Relaxed point defects in BeZn3Te4 (P3m1)

Each is one defect in a periodic cell, named by the atoms that it adds and removes. Nearby atoms may have rearranged, and its site needn't be the most stable one. Unless it was free, the lattice is the bulk crystal's, which may come from another functional.

One interstitial H atom (Be7HTe28Zn21, charge +1), loosely relaxed in r2SCAN+rVV10:
57
Lattice="-8.4217 -7.2934 0 -10.5271 3.6467 0 0 0 -13.9185" pbc="T T T"
Be -12.627 -4.841 -13.851
Be -8.531 -4.712 -13.858
Be -10.566 -1.222 -13.869
Be -6.292 -1.23 -13.866
Be -2.09 -1.151 -13.851
Be -14.625 -1.073 -13.856
Be -8.418 1.836 -13.715
Te -12.631 -4.845 -11.42
Te -8.429 -4.842 -11.433
Te -14.718 -1.194 -11.433
Te -10.526 -1.209 -11.428
Te -6.301 -1.211 -11.429
Te -2.094 -1.194 -11.421
Te -8.411 2.41 -11.402
Zn -10.527 -6.058 -10.47
Zn -16.835 -2.383 -10.506
Zn -12.62 -2.415 -10.466
Zn -8.41 -2.405 -10.477
Zn -4.195 -2.41 -10.472
Zn -10.544 1.214 -10.455
Zn -6.278 1.21 -10.452
Te -10.532 -6.059 -7.864
Te -16.844 -2.419 -7.886
Te -12.629 -2.42 -7.858
Te -8.42 -2.413 -7.87
Te -4.205 -2.412 -7.863
Te -10.53 1.232 -7.849
Te -6.308 1.23 -7.846
Zn -8.426 -4.851 -6.951
Zn -12.631 -4.851 -6.911
Zn -14.736 -1.205 -6.948
Zn -10.526 -1.211 -6.929
Zn -6.316 -1.214 -6.934
Zn -2.107 -1.198 -6.924
Zn -8.421 2.44 -6.937
Te -12.632 -4.852 -4.287
Te -8.441 -4.834 -4.321
Te -14.709 -1.183 -4.32
Te -10.529 -1.213 -4.303
Te -6.308 -1.21 -4.309
Te -2.092 -1.192 -4.297
Te -8.416 2.435 -4.294
Zn -16.836 -2.402 -3.51
Zn -8.415 -2.402 -3.366
Zn -4.193 -2.397 -3.366
Zn -10.524 1.219 -3.381
Zn -6.307 1.219 -3.38
Zn -10.523 -6.056 -3.346
Zn -12.628 -2.42 -3.348
Te -16.848 -1.972 -0.833
Te -10.523 -6.024 -0.712
Te -12.648 -2.414 -0.713
Te -4.166 -2.352 -0.722
Te -8.441 -2.349 -0.725
Te -10.564 1.195 -0.728
Te -6.274 1.184 -0.727
H -16.842 -3.507 -0.081

One interstitial H atom (Be7HTe28Zn21, charge -1), loosely relaxed in r2SCAN+rVV10:
57
Lattice="-8.4217 -7.2934 0 -10.5271 3.6467 0 0 0 -13.9185" pbc="T T T"
Be -12.65 -4.81 -13.899
Be -8.451 -5.891 -13.604
Be -1.233 -0.623 -13.599
H -8.52 -7.218 -13.071
Te -14.77 -1.236 -11.475
Te -10.566 -1.169 -11.471
Te -6.331 -1.201 -11.494
Te -8.39 2.411 -11.479
Te -12.601 -4.857 -11.447
Te -8.426 -4.855 -11.416
Te -2.122 -1.19 -11.416
Zn -8.446 -2.376 -10.565
Zn -4.249 -2.444 -10.571
Zn -16.859 -2.452 -10.495
Zn -12.648 -2.415 -10.529
Zn -6.295 1.219 -10.517
Zn -10.527 1.262 -10.501
Zn -10.499 -6.071 -10.425
Te -16.855 -2.436 -7.874
Te -12.649 -2.417 -7.903
Te -8.445 -2.436 -7.924
Te -4.223 -2.426 -7.927
Te -10.542 1.225 -7.878
Te -6.323 1.216 -7.897
Te -10.542 -6.071 -7.816
Zn -6.339 -1.232 -6.968
Zn -8.421 -4.856 -6.91
Zn -12.664 -4.845 -6.934
Zn -14.753 -1.209 -6.947
Zn -10.538 -1.223 -6.949
Zn -2.134 -1.237 -6.905
Zn -8.429 2.416 -6.943
Te -6.339 -1.203 -4.353
Te -12.645 -4.832 -4.322
Te -8.41 -4.797 -4.296
Te -14.748 -1.207 -4.334
Te -10.555 -1.203 -4.335
Te -2.168 -1.24 -4.287
Te -8.429 2.431 -4.333
Zn -10.509 -6.066 -3.447
Zn -16.85 -2.424 -3.387
Zn -10.548 1.239 -3.385
Zn -6.312 1.222 -3.374
Zn -4.305 -2.452 -3.277
Zn -12.649 -2.401 -3.343
Zn -8.442 -2.335 -3.28
Te -10.607 -5.978 -0.828
Te -16.778 -2.579 -0.767
Te -10.436 1.245 -0.76
Te -6.229 1.176 -0.75
Te -4.362 -2.501 -0.716
Te -12.674 -2.375 -0.722
Te -8.505 -2.322 -0.714
Be -6.392 -1.278 -0.063
Be -8.292 2.323 -0.056
Be -14.831 -1.205 -0.029
Be -10.531 -1.152 -0.025

One interstitial H atom (Be14HTe56Zn42, atomic moments summing to 0.6 μB), relaxed in r2SCAN+rVV10:
113
Lattice="0 -14.5868 0 -14.738 3.6467 0 -6.3163 -3.6467 -13.9185" pbc="T T T"
Be -14.793 -15.762 -13.901
Be -10.535 -15.771 -13.907
Be -12.677 -12.205 -13.905
Be -8.372 -12.218 -13.902
Be -21.004 -12.123 -13.901
Be -16.855 -12.138 -13.905
Be -18.933 -8.487 -13.91
Be -14.726 -8.513 -13.897
Be -6.32 -8.517 -13.893
Be -16.842 -4.857 -13.909
Be -12.706 -4.718 -13.91
Be -8.361 -4.718 -13.909
Be -18.954 -1.22 -13.912
Be -10.511 -8.905 -13.842
Te -10.531 -15.801 -11.459
Te -12.631 -12.173 -11.454
Te -18.936 -8.502 -11.459
Te -16.843 -4.858 -11.452
Te -8.412 -4.857 -11.465
Te -12.635 -4.844 -11.466
Te -18.947 -1.215 -11.458
Te -14.755 -1.212 -11.451
Te -6.303 -15.803 -11.448
Te -16.847 -12.151 -11.45
Te -8.412 -12.181 -11.449
Te -10.517 -8.573 -11.436
Te -14.721 -8.505 -11.447
Te -6.316 -8.513 -11.441
Zn -10.525 -6.105 -10.571
Zn -18.946 -13.378 -10.49
Zn -14.74 -13.369 -10.506
Zn -10.527 -13.377 -10.498
Zn -6.296 -13.37 -10.504
Zn -8.407 -9.757 -10.479
Zn -16.832 -9.717 -10.508
Zn -12.632 -9.746 -10.481
Zn -18.944 -6.08 -10.497
Zn -14.735 -6.067 -10.505
Zn -6.309 -6.079 -10.503
Zn -16.852 -2.429 -10.485
Zn -12.639 -2.416 -10.504
Zn -8.422 -2.43 -10.515
Te -14.741 -13.376 -7.89
Te -10.531 -13.365 -7.876
Te -6.312 -13.353 -7.889
Te -16.838 -9.709 -7.891
Te -12.639 -9.736 -7.868
Te -8.417 -9.722 -7.866
Te -4.206 -9.722 -7.875
Te -14.726 -6.071 -7.887
Te -10.52 -6.085 -7.926
Te -6.312 -6.067 -7.876
Te -16.861 -2.425 -7.862
Te -12.645 -2.426 -7.884
Te -8.434 -2.429 -7.895
Te -4.213 -2.436 -7.867
Zn -16.837 -12.142 -6.97
Zn -10.537 -8.504 -6.951
Zn -12.61 -4.861 -6.96
Zn -6.332 -1.198 -6.974
Zn -12.645 -12.164 -6.93
Zn -8.425 -12.151 -6.939
Zn -4.205 -12.155 -6.931
Zn -14.734 -8.498 -6.938
Zn -6.311 -8.498 -6.938
Zn -16.833 -4.864 -6.94
Zn -8.43 -4.86 -6.949
Zn -4.222 -4.859 -6.881
Zn -14.75 -1.211 -6.933
Zn -10.541 -1.214 -6.947
Te -6.351 -1.173 -4.358
Te -2.06 -1.168 -4.355
Te -12.632 -12.14 -4.31
Te -8.428 -12.124 -4.319
Te -4.211 -12.148 -4.309
Te -14.727 -8.483 -4.318
Te -10.527 -8.482 -4.325
Te -6.3 -8.499 -4.315
Te -2.101 -8.506 -4.32
Te -12.623 -4.839 -4.331
Te -8.414 -4.849 -4.32
Te -14.745 -1.208 -4.309
Te -10.529 -1.195 -4.324
Te -4.206 -4.82 -4.241
Zn -4.2 -2.324 -3.467
Zn -6.331 -13.34 -3.37
Zn -2.09 -13.338 -3.362
Zn -12.625 -9.705 -3.371
Zn -8.425 -9.692 -3.37
Zn -4.2 -9.718 -3.353
Zn -14.72 -6.055 -3.365
Zn -10.523 -6.053 -3.371
Zn -6.318 -6.076 -3.352
Zn -12.631 -2.413 -3.373
Zn -8.427 -2.414 -3.376
Zn -14.733 1.222 -3.367
Zn -10.526 1.236 -3.373
Zn -2.1 -6.088 -3.348
Te -4.216 -1.872 -0.889
Te -6.372 -13.27 -0.735
Te -2.058 -13.266 -0.731
Te -12.625 -9.724 -0.736
Te -8.466 -9.72 -0.736
Te -4.206 -9.721 -0.726
Te -6.363 -6.18 -0.726
Te -2.039 -6.197 -0.721
Te -14.686 -6.084 -0.734
Te -10.526 -6.06 -0.737
Te -12.627 -2.414 -0.736
Te -8.412 -2.422 -0.742
Te -14.757 1.228 -0.737
Te -10.539 1.215 -0.739
H -4.17 -3.927 -0.472
